Relaxed structures: amorphous Fe80B15Ti5

A learned potential made each cell by melting and quenching, and DFT then relaxed it at 0 K.

A cell of the glass, with its volume free (B16Fe83Ti5), relaxed in r2SCAN:
104
Lattice="10.4858 0 0 0 10.4858 0 0 0 10.4858" pbc="T T T"
Fe 3.308 7.061 0.082
Fe 4.183 0.893 0.191
Fe 8.093 1.022 0.239
Fe 6.185 2.399 0.28
Fe 8.253 3.623 0.363
Fe 1.263 8.45 0.357
Fe 2.64 4.775 0.474
Fe 5.588 4.941 0.64
Fe 9.841 9.904 0.561
Fe 10.356 1.772 0.912
Fe 10.318 4.844 0.892
Fe 5.553 7.496 0.877
Fe 6.134 10.063 0.861
B 1.244 3.329 1.031
Fe 9.48 7.478 1.037
Fe 1.688 0.027 1.247
Fe 4.13 3.091 1.374
Fe 3.822 9.314 1.371
Fe 7.768 5.913 1.465
B 7.311 8.126 1.689
Fe 1.645 6.641 1.929
Fe 2.232 1.977 2.301
B 8.601 4.193 2.399
B 2.072 8.812 2.359
Fe 5.712 1.212 2.52
Fe 8.127 2.014 2.497
Fe 8.227 10.005 2.451
Fe 6.407 3.818 2.557
Fe 4.141 5.412 2.647
Fe 10.369 3.151 2.849
Fe 1.973 4.34 2.835
Fe 0.07 8.77 2.816
Fe 0.16 0.663 2.993
Fe 6.156 6.645 3.125
Fe 5.798 9.131 3.067
Ti 10.056 5.866 3.205
Fe 3.705 7.8 3.265
B 7.708 5.301 3.429
Fe 8.331 7.734 3.453
Fe 3.212 10.361 3.513
Fe 4.249 2.639 3.76
B 1.699 8.278 3.966
B 7.28 0.332 4.13
Fe 2.189 6.329 4.482
Fe 8.721 3.888 4.611
Fe 9.202 1.544 4.656
Fe 6.785 2.397 4.656
Fe 5.356 0.468 4.875
Ti 1.624 2.166 4.871
Fe 3.524 4.536 4.903
Fe 5.974 4.671 4.879
B 4.469 9.076 4.88
Fe 9.06 9.707 4.866
Fe 0.752 4.541 4.967
Fe 0.913 10.043 5.033
Fe 0.009 7.392 5.075
Fe 7.914 6.23 5.188
Fe 4.852 6.955 5.212
Fe 6.773 8.696 5.155
B 8.675 8.003 5.816
Fe 3.236 0.195 5.91
B 9.656 5.317 5.927
Fe 2.573 8.351 5.939
Fe 3.95 2.478 6.21
B 8.301 2.47 6.287
Fe 7.375 0.509 6.4
B 3.122 6.091 6.384
Fe 10.056 0.899 6.817
Fe 10.216 3.341 6.844
Fe 2.29 4.123 6.848
B 5.042 0.865 6.93
Fe 7.761 4.475 6.861
Fe 5.287 9.291 6.912
Fe 6.159 2.614 6.97
Fe 10.415 8.895 6.976
Fe 4.825 4.848 7.068
Fe 0.987 6.258 7.096
Fe 6.463 6.698 7.085
B 1.616 10.159 7.097
Fe 9.13 6.67 7.351
Fe 1.749 1.853 7.572
Fe 7.772 8.722 7.558
Fe 4.07 7.463 7.659
Fe 3.429 0.24 8.279
Fe 8.056 2.316 8.384
Fe 2.003 8.343 8.503
Fe 2.919 5.646 8.6
B 6.154 8.125 8.637
Fe 9.434 4.611 8.744
Fe 8.911 10.461 8.688
Ti 6.212 0.377 8.869
Ti 4.045 3.077 8.926
Fe 6.56 4.156 8.941
Fe 10.208 2.149 9.147
Fe 1.269 3.955 9.07
Fe 9.869 8.174 9.146
Fe 0.881 10.42 9.075
Fe 5.217 6.187 9.213
Ti 7.79 6.38 9.524
Fe 4.562 8.952 9.582
Fe 0.829 6.322 9.798
B 2.709 9.869 10.062
Fe 2.113 1.888 10.156
Fe 7.66 8.849 10.158

A cell of the glass, with its volume free (B14Fe78Ti5), relaxed in r2SCAN:
97
Lattice="10.2684 0 0 0 10.2684 0 0 0 10.2684" pbc="T T T"
Fe 8.76 7.462 0.01
Ti 6.231 8.918 0.025
Fe 2.517 6.677 0.071
Fe 0.694 8.466 0.102
Fe 4.738 0.889 0.367
Fe 3.294 9.087 0.627
Fe 9.096 9.868 0.586
B 2.364 4.788 0.821
Fe 3.216 2.875 0.948
Fe 7.292 4.09 1.017
Fe 7.128 0.884 1.051
Fe 0.031 1.58 1.061
B 9.62 3.542 1.149
Fe 4.704 5.033 1.055
Fe 0.41 5.91 1.232
Fe 4.499 7.367 1.533
B 8.379 5.996 1.598
B 7.623 9.206 2.006
B 1.778 1.747 2.125
Fe 5.603 2.472 2.201
Fe 6.77 7.156 2.233
Fe 1.841 7.736 2.161
Fe 1.241 3.729 2.267
Fe 3.576 0.888 2.376
Fe 8.271 2.492 2.414
Fe 9.448 7.81 2.389
Fe 1.337 10.03 2.488
Fe 2.818 5.684 2.575
Fe 5.478 9.68 2.554
B 3.303 9.117 2.772
Fe 9.408 4.632 2.967
Fe 9.256 10.187 3.034
Fe 6.809 4.758 3.169
B 4.952 5.784 3.218
Fe 3.721 3.641 3.346
Fe 0.019 2.003 3.566
Fe 7.191 0.798 3.734
Fe 0.721 6.228 3.838
Fe 4.467 7.815 3.874
B 6.797 2.832 3.996
Fe 7.574 8.585 3.999
Fe 2.259 1.82 4.211
Fe 8.331 6.322 4.251
Fe 4.97 1.667 4.441
Fe 2.1 8.122 4.45
Fe 1.234 4.055 4.735
Fe 3.488 10.035 4.695
Fe 5.405 4.131 4.93
Fe 0.837 0.024 4.964
Fe 8.674 3.25 4.96
Ti 3.285 5.685 4.955
Fe 9.929 8.172 5.023
Fe 5.904 6.589 5.186
Fe 5.923 9.531 5.296
Fe 8.678 0.066 5.645
Fe 6.817 2.028 5.983
Fe 3.283 2.836 6.027
Fe 9.861 5.64 6.027
Fe 0.425 2.143 6.066
Fe 7.416 4.863 6.191
Fe 7.808 7.715 6.334
B 1.442 8.822 6.383
Fe 1.608 6.787 6.463
Fe 3.844 8.094 6.557
Fe 4.797 0.742 6.771
B 6.99 0.255 6.971
Fe 2.458 0.46 6.965
Fe 4.154 5.547 7.089
Fe 1.85 4.4 7.241
Ti 5.282 3.424 7.389
Fe 8.615 1.694 7.557
Fe 9.841 8.005 7.609
Fe 6.032 8.85 7.633
Fe 0.263 10.218 7.566
Fe 9.628 3.882 7.705
Fe 6.213 6.319 7.698
Fe 8.512 6.042 8.06
B 2.766 6.484 8.195
Fe 0.972 2.168 8.346
Fe 2.118 8.486 8.384
Fe 8.253 9.749 8.548
Fe 7.26 3.994 8.617
B 7.558 7.762 8.579
Fe 3.536 2.103 8.68
Fe 4.112 9.796 8.72
Fe 6.291 1.193 8.751
Ti 0.606 6.086 8.824
B 5.247 5.119 9.1
Fe 3.255 4.567 9.213
Fe 4.464 7.231 9.172
B 9.826 0.839 9.276
Fe 8.564 2.393 9.895
Ti 1.973 0.59 10.001
Fe 5.466 3.134 10.007
Fe 0.923 3.752 10.009
Fe 9.031 4.974 10.053
Fe 6.702 6.192 10.159

A cell of the glass, with its volume free (B16Fe82Ti5), relaxed in r2SCAN:
103
Lattice="10.4811 0 0 0 10.4811 0 0 0 10.4811" pbc="T T T"
Fe 4.684 3.493 0.418
Ti 0.633 3.264 0.556
Fe 1.775 6.493 0.586
Fe 3.205 9.842 0.582
Fe 9.019 1.553 0.709
Fe 1.159 0.685 0.939
B 8.087 6.003 0.896
Fe 4.328 5.81 1.016
B 5.187 0.14 1.131
Fe 6.344 7.138 1.534
Fe 8.68 7.896 1.621
Fe 3.503 1.593 1.694
Fe 10.251 5.754 1.727
Ti 0.779 8.454 1.716
Fe 6.611 4.452 1.789
Fe 2.733 4.189 1.87
Ti 7.423 9.87 2
Fe 5.991 1.789 2.076
Fe 8.915 3.747 2.144
Fe 3.406 7.842 2.191
Fe 9.886 10.468 2.331
B 10.234 2.039 2.408
Fe 5.05 9.44 2.74
Fe 0.72 3.804 3.025
B 3.698 5.779 2.983
Fe 8.131 5.992 3.04
Fe 2.187 10.288 3.044
Fe 8.096 1.711 3.136
Fe 4.704 3.49 3.33
Fe 1.643 6.367 3.26
Fe 2.238 2.192 3.824
Fe 5.67 5.761 3.77
Fe 9.606 7.717 3.849
B 0.32 9.523 3.817
Fe 6.834 7.99 3.935
Fe 4.358 0.935 3.986
B 3.548 9.246 4.078
Fe 7.481 3.836 4.167
Fe 6.646 0.08 4.311
B 6.161 2.117 4.395
Fe 8.936 10.279 4.444
Fe 9.802 2.518 4.494
Fe 2.835 4.649 4.47
Fe 10.211 5.325 4.522
Fe 3.935 7.228 4.53
Fe 1.77 8.42 4.677
Fe 0.7 0.609 5.215
Fe 7.706 6.078 5.433
B 10.321 9.008 5.426
Fe 5.081 9.168 5.465
Fe 3.851 2.842 5.802
Fe 1.104 3.543 5.758
Fe 8.117 8.647 5.833
Fe 1.913 6.39 5.859
Fe 7.879 1.568 5.988
Ti 3.046 0.098 6.095
Fe 5.422 1.018 6.147
Fe 4.701 5.33 6.1
Fe 6.314 3.483 6.183
Fe 9.008 4.184 6.268
Fe 9.976 7.091 6.292
Fe 5.908 7.393 6.707
B 0.404 5.25 6.797
Fe 9.647 10.191 6.98
Fe 10.076 2.119 7.127
Fe 3.467 7.845 7.14
Fe 1.22 8.877 7.142
B 1.053 0.532 7.337
Fe 2.626 4.669 7.294
B 7.994 7.195 7.359
Fe 2.153 2.259 7.492
Fe 6.798 5.403 7.661
B 4.1 1.385 7.876
Ti 7.11 9.439 7.927
Fe 4.729 9.824 8.147
Fe 6.309 1.496 8.15
Fe 7.914 3.37 8.18
Fe 9.281 5.728 8.198
Fe 4.884 3.451 8.301
Fe 9.503 8.321 8.323
Fe 0.434 3.876 8.429
Fe 1.284 6.566 8.413
Fe 4.417 5.818 8.622
Fe 2.559 0.018 8.736
Fe 8.52 0.973 8.668
B 5.271 7.865 8.651
Fe 0.395 1.075 9.245
B 9.478 2.645 9.366
Fe 7.441 7.342 9.572
Fe 3.338 7.748 9.719
Fe 1.099 8.852 9.661
Fe 2.579 4.671 9.796
Fe 4.813 1.199 9.949
Fe 2.693 2.212 9.894
B 0.389 5.337 9.935
Fe 6.513 5.111 9.994
B 5.39 6.911 10.113
Fe 6.946 0.266 10.3
Fe 7.03 2.703 10.327
Fe 8.936 4.493 10.256
Fe 9.872 7.084 10.256
Fe 9.315 9.652 10.387
Fe 5.406 8.93 10.472

A cell of the glass, with its volume free (B14Fe78Ti5), relaxed in r2SCAN:
97
Lattice="10.2749 0 0 0 10.2749 0 0 0 10.2749" pbc="T T T"
Fe 2.284 6.958 0.122
Fe 3.593 9.303 0.055
B 2.149 4.862 0.227
Fe 2.419 1.167 0.305
B 9.34 5.165 0.267
Ti 10.121 7.476 0.289
Fe 7.016 5.053 0.366
Fe 0.534 3.412 0.505
Fe 4.675 1.758 0.844
Fe 9.174 1.308 1.173
Fe 5.774 8.995 1.186
Fe 0.971 9.678 1.341
Fe 7.072 2.408 1.424
B 0.909 1.627 1.645
Fe 2.624 3.285 1.745
Fe 8.428 6.462 1.734
Fe 5.424 4.034 1.799
Fe 0.707 5.469 1.787
Fe 8.766 3.97 1.878
Fe 3.304 5.618 1.928
B 1.631 7.516 1.96
Fe 8.277 9.201 1.977
Fe 3.698 7.902 2.11
Fe 5.913 6.621 2.227
Fe 3.893 10.262 2.227
Fe 6.266 0.601 2.78
Fe 10.119 7.808 2.975
Fe 0.148 2.942 3.107
Fe 4.463 2.354 3.247
Fe 2.2 1.354 3.303
Fe 7.093 4.916 3.368
Fe 0.07 0.175 3.481
Fe 8.33 1.467 3.517
Fe 2.094 9.047 3.481
B 6.555 2.854 3.57
Fe 4.432 4.729 3.817
Fe 2.064 6.532 3.798
B 4.265 6.752 3.768
Ti 5.707 8.695 3.812
Fe 7.824 7.24 3.924
Fe 9.68 5.494 4.024
Fe 1.992 4.124 4.122
Fe 4.146 0.22 4.557
Fe 8.602 9.378 4.728
Fe 8.408 3.381 4.847
Fe 0.707 1.91 5.234
B 7.821 5.416 5.209
Fe 5.889 1.762 5.291
B 0.184 3.912 5.311
Fe 3.32 7.968 5.281
Fe 0.522 8.223 5.252
Fe 3.265 2.498 5.387
Fe 5.849 6.563 5.359
Fe 5.942 4.086 5.493
B 6.853 10.152 5.484
Fe 2.071 0.001 5.601
B 7.013 8.417 5.726
Fe 1.041 5.899 5.906
Fe 8.296 1.204 6.048
Fe 3.571 5.311 5.967
Fe 8.663 7.146 6.13
Fe 5.202 9.318 6.417
B 4.101 1.021 6.641
Fe 9.334 4.909 6.811
B 7.244 5.49 6.833
Fe 1.706 3.837 6.853
Fe 9.823 2.611 7.111
Ti 10.25 10.103 7.097
Fe 7.347 3.343 7.279
Fe 4.3 7.268 7.347
Fe 4.387 3.135 7.403
Fe 1.679 7.604 7.407
Fe 6.168 1.061 7.524
Fe 7.777 9.452 7.549
Fe 2.069 1.541 7.559
Fe 3.195 9.551 7.637
Fe 6.693 7.361 7.677
Fe 5.526 5.2 7.929
Fe 9.618 7.745 8.146
Fe 2.966 5.566 8.394
Fe 8.32 1.328 8.601
B 0.671 3.221 8.626
Fe 8.233 5.854 8.787
Fe 4.218 1.05 8.875
B 3.133 7.901 8.876
Fe 5.515 9.106 8.853
Fe 0.605 5.304 9.005
Fe 1.408 9.331 9.213
Fe 2.605 3.168 9.285
Fe 0.357 1.334 9.425
Ti 6.119 2.948 9.415
Fe 8.894 3.465 9.381
Fe 9.189 9.675 9.766
Ti 4.973 6.869 10.016
Fe 7.489 7.932 10.024
Fe 6.862 0.367 10.207
Fe 4.247 4.576 10.153
